Relaxed point defects in Ta2Sc4C5 (C2/m)

Each is one defect in a periodic cell, named by the atoms that it adds and removes. Nearby atoms may have rearranged, and its site needn't be the most stable one. Unless it was free, the lattice is the bulk crystal's, which may come from another functional.

O in place of one C atom (C24OSc20Ta10, net moment 0.9 μB), relaxed in r2SCAN:
55
Lattice="7.6857 0 -5.3263 1.238 -4.9047 -10.538 2.476 0 -21.0759" pbc="T T T"
Sc 10.272 -3.185 -30.341
Ta 7.254 -4.903 -30.197
C 5.518 -4.901 -28.985
C 8.353 -3.392 -29.008
Sc 6.425 -3.178 -27.689
Sc 9.248 -1.729 -27.72
C 4.49 -3.39 -26.363
C 7.326 -1.515 -26.352
Sc 8.237 -3.175 -25.064
Sc 5.393 -1.737 -25.041
Ta 7.995 -0.073 -25.042
Ta 5.263 -4.896 -24.869
C 9.146 -1.461 -23.762
C 6.312 -3.392 -23.738
C 3.488 -1.512 -23.714
Ta 7.444 -4.901 -22.552
Sc 4.381 -3.147 -22.413
Sc 7.23 -1.715 -22.437
C 2.481 -3.384 -21.064
C 8.124 -3.384 -21.134
C 5.303 -1.518 -21.099
Sc 6.224 -3.147 -19.785
Sc 3.375 -1.715 -19.76
Sc 9.043 -1.729 -19.804
Ta 3.161 -4.901 -19.645
C 4.293 -3.392 -18.46
C 7.117 -1.512 -18.483
Ta 5.342 -4.896 -17.328
Ta 8.198 -0.001 -17.301
Sc 8.019 -3.185 -17.183
Sc 5.212 -1.737 -17.157
Ta 2.611 -0.073 -17.156
Sc 2.369 -3.175 -17.134
C 6.115 -3.39 -15.835
C 3.279 -1.515 -15.846
C 8.92 -1.535 -15.838
Sc 4.181 -3.178 -14.509
Sc 7.004 -1.738 -14.538
C 5.087 -4.901 -13.213
C 2.252 -3.392 -13.189
O 7.908 -3.21 -13.224
C 5.097 -1.531 -13.207
C 2.264 -0.007 -13.16
C 7.908 -0.002 -13.224
Ta 3.351 -4.903 -12.001
Sc 5.999 -3.179 -11.914
Sc 3.147 -1.764 -11.88
C 4.065 -3.382 -10.561
C 6.895 -1.535 -10.61
Sc 2.13 -3.179 -9.208
Sc 4.982 -1.764 -9.242
Ta 7.617 -0.001 -9.147
C 5.865 -0.007 -7.962
C 3.033 -1.531 -7.914
Sc 1.125 -1.738 -6.584
